Relaxed structures: I41/amd Mo2N(101) on Fm-3m CoSi2(111)

4 cells of Mo2N(101) on 6 of CoSi2(111), with [1-3-1] along [10-1]; the film is strained by +0.0% and −4.2% in the plane and +2.5% along its normal. The learned potential PET-MAD placed the film on the substrate, for up to three pairs of terminations. DFT then relaxed up to 6 Å on each side of the interface, with the rest of the substrate held and the rest of the film rigid, and the same atoms of each slab alone.

The interface (24 Co, 64 Mo, 32 N and 48 Si atoms), relaxed in r2SCAN+rVV10:
168
Lattice="-7.5065 0 0 1.8766 -9.7513 0 0 0 40.32" pbc="T T F"
Si -5.635 -7.583 7.121
Si -1.882 -7.583 7.121
Si -3.759 -4.333 7.121
Si -0.005 -4.333 7.121
Si -5.635 -1.083 7.121
Si -1.882 -1.083 7.121
Co -3.757 -6.503 7.738
Co -0.004 -6.503 7.738
Co -5.634 -3.252 7.738
Co -1.881 -3.252 7.738
Co -3.757 -0.002 7.738
Co -0.004 -0.002 7.738
Si -3.757 -8.668 8.515
Si -0.004 -8.668 8.515
Si -5.634 -5.418 8.515
Si -1.881 -5.418 8.515
Si -3.757 -2.167 8.515
Si -0.004 -2.167 8.515
Si -1.879 -9.75 10.038
Si 1.874 -9.75 10.038
Si -3.756 -6.499 10.038
Si -0.003 -6.499 10.038
Si -5.633 -3.249 10.038
Si -1.879 -3.249 10.038
Co -3.76 -8.668 10.811
Co -0.007 -8.668 10.811
Co -5.637 -5.417 10.811
Co -1.883 -5.417 10.811
Co -3.76 -2.167 10.811
Co -0.007 -2.167 10.811
Si -5.633 -7.583 11.578
Si -1.88 -7.583 11.578
Si -3.757 -4.333 11.578
Si -0.004 -4.333 11.578
Si -5.633 -1.083 11.578
Si -1.88 -1.083 11.578
Si -3.751 -8.623 13.109
Si -0.005 -8.639 13.098
Si -5.634 -5.403 13.106
Si -1.875 -5.39 13.107
Si -3.759 -2.103 13.111
Si 0.015 -2.126 13.108
Co -3.754 -4.284 13.838
Co -5.654 -7.571 13.9
Co -1.848 -7.551 13.889
Co 0.006 -4.307 13.864
Co -5.63 -1.016 13.929
Co -1.859 -1.038 13.908
Si -3.748 -6.482 14.569
Si -5.628 -3.212 14.607
Si -1.865 -3.234 14.62
Si -5.619 -9.687 14.718
Si -1.867 -9.687 14.701
Si 0.006 -6.466 14.694
Si -3.744 -4.374 16.063
Si -0.003 -4.312 16.095
Si -1.848 -1.014 16.093
Si -5.67 -7.56 16.189
Si -1.829 -7.546 16.18
Si -5.643 -0.957 16.187
Co -3.77 -6.497 16.834
Co -1.858 -3.277 16.943
Co -5.652 -3.22 16.903
Co -1.886 -9.676 17.092
Co 0.022 -6.382 17.066
Co 1.856 -9.669 17.203
Si -3.747 -2.299 17.319
Si 0.104 -2.113 17.562
Si -5.567 -5.326 17.721
Si -2.002 -5.45 17.752
Si -3.757 -8.591 17.851
Si 0.032 -8.408 18.043
Mo -1.987 -1.159 18.559
Mo -0.164 -4.25 18.848
Mo -4.913 -1.355 19.189
Mo -3.843 -6.404 19.256
Mo -2.81 -3.684 19.671
Mo -1.967 -8.762 19.775
Mo 0.991 -6.54 19.785
Mo 0.197 -1.539 20.043
Mo -4.757 -8.712 20.421
Mo -5.547 -3.928 20.458
Mo -1.533 -6.137 20.692
N 0.174 -4.932 20.828
N -4.152 -2.486 20.794
N -3.207 -7.428 20.927
Mo -2.452 -1.263 21.037
N -0.792 -0.001 21.013
N -5.757 -7.241 21.689
N -2.559 -4.598 21.659
N -6.626 -2.457 21.724
N -1.678 -9.415 21.781
Mo -4.201 -5.844 21.947
Mo -0.939 -3.423 21.945
Mo -5.094 -0.99 21.92
Mo -0.002 -8.263 21.966
Mo 0.698 -5.703 22.792
Mo -3.538 -3.172 22.844
Mo -0.224 -0.854 22.794
Mo -2.668 -7.982 22.867
Mo -6.207 -3.033 23.645
Mo -5.28 -7.874 23.652
Mo -1.952 -5.462 23.654
Mo -2.882 -0.58 23.732
Mo -0.369 -7.72 24.547
Mo -4.592 -5.282 24.547
Mo -1.308 -2.844 24.547
Mo -5.53 -0.406 24.547
N -2.078 -8.845 24.776
N 1.207 -6.407 24.776
N -3.016 -3.969 24.776
N 0.268 -1.531 24.776
N -4.702 -8.671 25.562
N -1.418 -6.233 25.562
N -5.64 -3.795 25.562
N -2.356 -1.357 25.562
Mo -3.123 -7.364 25.799
Mo 0.161 -4.926 25.799
Mo -4.061 -2.488 25.799
Mo -0.777 -0.05 25.799
Mo -1.499 -9.665 26.673
Mo -5.721 -7.227 26.673
Mo -2.437 -4.789 26.673
Mo -6.66 -2.351 26.673
Mo -4.124 -9.498 27.512
Mo -0.84 -7.061 27.512
Mo -5.063 -4.623 27.512
Mo -1.779 -2.185 27.512
Mo 0.788 -9.36 28.387
Mo -3.434 -6.922 28.387
Mo -0.15 -4.484 28.387
Mo -4.372 -2.047 28.387
N -5.168 -8.019 28.606
N -1.884 -5.581 28.606
N -6.107 -3.143 28.606
N -2.822 -0.705 28.606
N -0.271 -7.838 29.4
N -4.493 -5.4 29.4
N -1.209 -2.962 29.4
N -5.432 -0.524 29.4
Mo -2.007 -8.925 29.593
Mo -6.23 -6.487 29.593
Mo -2.946 -4.049 29.593
Mo -7.168 -1.611 29.593
Mo -4.609 -8.782 30.489
Mo -1.325 -6.344 30.489
Mo -5.547 -3.906 30.489
Mo -2.263 -1.468 30.489
Mo 0.283 -8.645 31.356
Mo -3.939 -6.207 31.356
Mo -0.655 -3.769 31.356
Mo -4.877 -1.331 31.356
Mo -2.387 -8.39 32.226
Mo 0.897 -5.952 32.226
Mo -3.325 -3.514 32.226
Mo -0.041 -1.076 32.226
N -3.971 -9.681 32.423
N -0.687 -7.243 32.423
N -4.91 -4.805 32.423
N -1.625 -2.367 32.423
Mo -5.068 -8.173 33.041
Mo -1.783 -5.736 33.041
Mo -6.006 -3.298 33.041
Mo -2.722 -0.86 33.041
N 0.786 -9.383 33.276
N -3.437 -6.945 33.276
N -0.153 -4.507 33.276
N -4.375 -2.07 33.276

The strained slab of I41/amd Mo2N(101) alone (64 Mo and 32 N atoms), relaxed in r2SCAN+rVV10:
96
Lattice="-7.5065 0 0 1.8766 -9.7513 0 0 0 28" pbc="T T F"
Mo -2.254 -2.261 6.485
N -2.151 -7.255 7.214
Mo -3.833 -6.292 7.348
Mo -0.47 -3.798 7.324
Mo -4.725 -1.711 7.343
Mo -3.053 -3.924 8.095
Mo -2.41 -8.901 8.152
Mo 1.189 -6.317 8.187
Mo 0.212 -1.557 8.151
Mo -5.688 -3.891 8.835
Mo -1.537 -6.251 8.872
Mo -2.349 -1.345 8.907
N 1.035 -9.7 8.998
Mo -4.738 -8.606 9.063
N -0.026 -4.866 9.08
N -4.161 -2.463 9.112
N -1.602 -9.627 9.885
N -6.726 -2.338 9.909
N -5.858 -7.127 9.966
Mo -4.072 -6.068 9.958
N -2.535 -4.721 9.975
Mo -0.045 -8.299 10.111
Mo -0.996 -3.388 10.141
Mo -5.191 -0.986 10.181
Mo -2.64 -8.132 10.97
Mo 0.638 -5.634 11.008
Mo -3.614 -3.218 11.048
Mo -0.288 -0.814 10.978
Mo -1.961 -5.531 11.845
Mo -5.264 -7.975 11.85
Mo -6.219 -3.092 11.853
Mo -2.933 -0.68 11.855
Mo -0.384 -7.784 12.716
Mo -4.606 -5.346 12.716
Mo -1.322 -2.908 12.716
Mo -5.545 -0.47 12.716
N -2.092 -8.909 12.945
N 1.192 -6.471 12.945
N -3.031 -4.033 12.945
N 0.254 -1.595 12.945
N -4.716 -8.735 13.732
N -1.432 -6.297 13.732
N -5.655 -3.859 13.732
N -2.371 -1.421 13.732
Mo -3.138 -7.428 13.969
Mo 0.147 -4.99 13.969
Mo -4.076 -2.552 13.969
Mo -0.792 -0.114 13.969
Mo -1.514 -9.729 14.843
Mo -5.736 -7.291 14.843
Mo -2.452 -4.853 14.843
Mo -6.674 -2.415 14.843
Mo -4.139 -9.562 15.681
Mo -0.855 -7.125 15.681
Mo -5.077 -4.687 15.681
Mo -1.793 -2.249 15.681
Mo 0.774 -9.424 16.557
Mo -3.449 -6.986 16.557
Mo -0.165 -4.548 16.557
Mo -4.387 -2.111 16.557
N -5.183 -8.083 16.776
N -1.899 -5.645 16.776
N -6.121 -3.207 16.776
N -2.837 -0.769 16.776
N -0.286 -7.902 17.57
N -4.508 -5.464 17.57
N -1.224 -3.026 17.57
N -5.446 -0.589 17.57
Mo -2.022 -8.989 17.763
Mo -6.244 -6.551 17.763
Mo -2.96 -4.113 17.763
Mo -7.183 -1.675 17.763
Mo -4.623 -8.846 18.659
Mo -1.339 -6.408 18.659
Mo -5.562 -3.97 18.659
Mo -2.278 -1.532 18.659
Mo 0.269 -8.709 19.525
Mo -3.954 -6.271 19.525
Mo -0.67 -3.833 19.525
Mo -4.892 -1.395 19.525
Mo -2.402 -8.454 20.395
Mo 0.882 -6.016 20.395
Mo -3.34 -3.578 20.395
Mo -0.056 -1.14 20.395
N -3.986 -9.745 20.592
N -0.702 -7.307 20.592
N -4.924 -4.869 20.592
N -1.64 -2.431 20.592
Mo -5.082 -8.237 21.21
Mo -1.798 -5.8 21.21
Mo -6.021 -3.362 21.21
Mo -2.736 -0.924 21.21
N 0.771 -9.447 21.445
N -3.452 -7.009 21.445
N -0.168 -4.571 21.445
N -4.39 -2.134 21.445

The interface (24 Co, 64 Mo, 32 N and 48 Si atoms), relaxed in r2SCAN+rVV10:
168
Lattice="-7.5065 0 0 1.8766 -9.7513 0 0 0 40.32" pbc="T T F"
Si -5.635 -7.583 6.914
Si -1.882 -7.583 6.914
Si -3.759 -4.333 6.914
Si -0.005 -4.333 6.914
Si -5.635 -1.083 6.914
Si -1.882 -1.083 6.914
Co -3.757 -6.503 7.531
Co -0.004 -6.503 7.531
Co -5.634 -3.252 7.531
Co -1.881 -3.252 7.531
Co -3.757 -0.002 7.531
Co -0.004 -0.002 7.531
Si -3.757 -8.668 8.308
Si -0.004 -8.668 8.308
Si -5.634 -5.418 8.308
Si -1.881 -5.418 8.308
Si -3.757 -2.167 8.308
Si -0.004 -2.167 8.308
Si -1.879 -9.75 9.831
Si 1.874 -9.75 9.831
Si -3.756 -6.499 9.831
Si -0.003 -6.499 9.831
Si -5.633 -3.249 9.831
Si -1.879 -3.249 9.831
Co -3.76 -8.668 10.604
Co -0.007 -8.668 10.604
Co -5.637 -5.417 10.604
Co -1.883 -5.417 10.604
Co -3.76 -2.167 10.604
Co -0.007 -2.167 10.604
Si -5.633 -7.583 11.371
Si -1.88 -7.583 11.371
Si -3.757 -4.333 11.371
Si -0.004 -4.333 11.371
Si -5.633 -1.083 11.371
Si -1.88 -1.083 11.371
Si -3.734 -8.647 12.903
Si 0.01 -8.644 12.891
Si -5.632 -5.377 12.896
Si -1.875 -5.375 12.91
Si -3.766 -2.136 12.898
Si -0.015 -2.145 12.901
Co -5.622 -7.543 13.648
Co -1.83 -7.548 13.678
Co -3.767 -4.284 13.692
Co 0.009 -4.296 13.707
Co -5.642 -1.076 13.686
Co -1.895 -1.059 13.665
Si -1.894 -9.713 14.416
Si 1.866 -9.709 14.383
Si -3.729 -6.481 14.366
Si 0.044 -6.459 14.456
Si -5.636 -3.217 14.489
Si -1.869 -3.218 14.451
Si -5.593 -7.553 15.913
Si -1.754 -7.559 15.94
Si -1.876 -1.016 15.912
Si -3.795 -4.377 15.951
Si 0.039 -4.268 15.962
Si -5.758 -1.063 15.954
Co -3.628 -6.536 16.643
Co -1.983 -9.714 16.724
Co 1.79 -9.701 16.676
Co 0.141 -6.416 16.803
Co -1.863 -3.246 16.794
Si -3.737 -2.132 16.923
Co -5.697 -3.241 16.996
Si -1.827 -5.398 17.305
Si -3.864 -8.67 17.4
Si -0.096 -8.582 17.48
Si -5.397 -5.604 17.609
Si -0.1 -2.015 17.582
Mo 0.228 -4.333 18.869
N -1.442 -5.761 19.031
N -5.44 -3.276 18.979
N -4.486 -8.339 19.106
Mo -3.304 -6.66 19.132
N -2.213 -0.869 19.214
Mo 1.366 -9.593 19.268
Mo -3.824 -2.032 19.31
Mo -0.272 -7.215 19.927
Mo -4.614 -4.798 20.07
Mo -1.154 -2.387 20.07
Mo -3.413 -9.688 20.18
Mo -6.086 -2.472 20.828
Mo -1.871 -5.022 20.901
Mo -5.144 -7.519 20.984
Mo -2.688 -0.104 21.043
Mo 0.742 -5.144 21.606
Mo -2.494 -7.565 21.746
Mo -3.446 -2.749 21.819
N -0.782 -6.471 21.94
Mo -0.094 -0.337 21.864
N -4.006 -8.949 22.04
N -5.094 -3.978 21.992
N -1.688 -1.665 22.008
N -5.733 -6.596 22.782
N -2.382 -4.233 22.849
N -1.479 -9.044 22.869
N -6.554 -1.853 22.864
Mo 0.273 -7.98 23.014
Mo -3.964 -5.546 22.969
Mo -0.645 -3.147 23.01
Mo -4.855 -0.72 23.037
Mo -4.654 -8.096 23.874
Mo -1.349 -5.734 23.906
Mo -5.527 -3.329 23.95
Mo -2.264 -0.819 23.89
Mo -1.979 -8.343 24.74
Mo -6.202 -5.905 24.74
Mo -2.918 -3.467 24.74
Mo -7.14 -1.03 24.74
Mo 0.615 -8.481 25.615
Mo -3.608 -6.044 25.615
Mo -0.324 -3.606 25.615
Mo -4.546 -1.168 25.615
N -5.184 -7.356 25.844
N -1.9 -4.918 25.844
N -6.122 -2.481 25.844
N -2.838 -0.043 25.844
N -2.559 -7.531 26.631
N 0.725 -5.093 26.631
N -3.498 -2.655 26.631
N -0.214 -0.217 26.631
Mo -4.138 -8.837 26.868
Mo -0.854 -6.399 26.868
Mo -5.077 -3.962 26.868
Mo -1.793 -1.524 26.868
Mo -1.54 -8.974 27.742
Mo -5.762 -6.536 27.742
Mo -2.478 -4.099 27.742
Mo -6.701 -1.661 27.742
Mo 1.184 -9.285 28.614
Mo -3.038 -6.847 28.614
Mo 0.246 -4.409 28.614
Mo -3.976 -1.971 28.614
Mo -3.72 -9.429 29.448
Mo -0.436 -6.991 29.448
Mo -4.659 -4.553 29.448
Mo -1.375 -2.115 29.448
N -1.994 -8.325 29.69
N -6.217 -5.887 29.69
N -2.932 -3.449 29.69
N -7.155 -1.011 29.69
N 0.608 -8.488 30.526
N -3.615 -6.05 30.526
N -0.331 -3.612 30.526
N -4.553 -1.175 30.526
Mo -5.179 -7.381 30.765
Mo -1.895 -4.944 30.765
Mo -6.117 -2.506 30.765
Mo -2.833 -0.068 30.765
Mo -2.532 -7.573 31.61
Mo 0.752 -5.136 31.61
Mo -3.471 -2.698 31.61
Mo -0.187 -0.26 31.61
Mo 0.03 -7.653 32.379
Mo -4.193 -5.215 32.379
Mo -0.908 -2.777 32.379
Mo -5.131 -0.34 32.379
Mo -4.731 -8.004 33.212
Mo -1.447 -5.566 33.212
Mo -5.67 -3.128 33.212
Mo -2.385 -0.69 33.212
N 0.997 -9.047 33.463
N -3.225 -6.609 33.463
N 0.059 -4.171 33.463
N -4.163 -1.733 33.463

The strained slab of I41/amd Mo2N(101) alone (64 Mo and 32 N atoms), relaxed in r2SCAN+rVV10:
96
Lattice="-7.5065 0 0 1.8766 -9.7513 0 0 0 28" pbc="T T F"
N -4.492 -8.388 6.786
N -1.207 -5.95 6.786
N -5.43 -3.512 6.786
N -2.146 -1.075 6.786
Mo 1.268 -9.467 7.004
Mo -2.954 -7.029 7.004
Mo 0.33 -4.591 7.004
Mo -3.893 -2.154 7.004
Mo -0.22 -7.358 7.885
Mo -4.442 -4.92 7.885
Mo -1.158 -2.482 7.885
Mo -5.381 -0.044 7.885
Mo -5.184 -7.421 8.607
Mo -1.9 -4.983 8.607
Mo -6.122 -2.545 8.607
Mo -2.838 -0.107 8.607
Mo -2.549 -7.585 9.442
Mo 0.735 -5.147 9.442
Mo -3.487 -2.709 9.442
Mo -0.203 -0.271 9.442
N -4.116 -8.905 9.7
N -0.832 -6.468 9.7
N -5.055 -4.03 9.7
N -1.771 -1.592 9.7
N -1.507 -9.083 10.546
N -5.729 -6.645 10.546
N -2.445 -4.207 10.546
N -6.667 -1.769 10.546
Mo 0.227 -7.992 10.751
Mo -3.996 -5.554 10.751
Mo -0.711 -3.116 10.751
Mo -4.934 -0.678 10.751
Mo -4.679 -8.136 11.638
Mo -1.395 -5.698 11.638
Mo -5.617 -3.26 11.638
Mo -2.333 -0.822 11.638
Mo -1.97 -8.421 12.498
Mo -6.192 -5.983 12.498
Mo -2.908 -3.545 12.498
Mo -7.131 -1.107 12.498
Mo 0.624 -8.559 13.373
Mo -3.599 -6.121 13.373
Mo -0.314 -3.683 13.373
Mo -4.537 -1.245 13.373
N -5.174 -7.434 13.602
N -1.89 -4.996 13.602
N -6.113 -2.558 13.602
N -2.829 -0.12 13.602
N -2.55 -7.608 14.388
N 0.734 -5.17 14.388
N -3.489 -2.732 14.388
N -0.204 -0.295 14.388
Mo -4.129 -8.915 14.626
Mo -0.845 -6.477 14.626
Mo -5.067 -4.039 14.626
Mo -1.783 -1.601 14.626
Mo -1.531 -9.052 15.499
Mo -5.753 -6.614 15.499
Mo -2.469 -4.176 15.499
Mo -6.691 -1.738 15.499
Mo 1.194 -9.362 16.372
Mo -3.029 -6.925 16.372
Mo 0.255 -4.487 16.372
Mo -3.967 -2.049 16.372
Mo -3.711 -9.506 17.206
Mo -0.427 -7.069 17.206
Mo -4.649 -4.631 17.206
Mo -1.365 -2.193 17.206
N -1.985 -8.402 17.448
N -6.207 -5.965 17.448
N -2.923 -3.527 17.448
N -7.146 -1.089 17.448
N 0.617 -8.566 18.284
N -3.606 -6.128 18.284
N -0.322 -3.69 18.284
N -4.544 -1.252 18.284
Mo -5.17 -7.459 18.523
Mo -1.885 -5.021 18.523
Mo -6.108 -2.583 18.523
Mo -2.824 -0.145 18.523
Mo -2.523 -7.651 19.368
Mo 0.761 -5.213 19.368
Mo -3.461 -2.775 19.368
Mo -0.177 -0.337 19.368
Mo 0.039 -7.73 20.137
Mo -4.183 -5.293 20.137
Mo -0.899 -2.855 20.137
Mo -5.122 -0.417 20.137
Mo -4.722 -8.081 20.97
Mo -1.438 -5.643 20.97
Mo -5.66 -3.205 20.97
Mo -2.376 -0.768 20.97
N 1.007 -9.124 21.22
N -3.216 -6.686 21.22
N 0.068 -4.249 21.22
N -4.154 -1.811 21.22
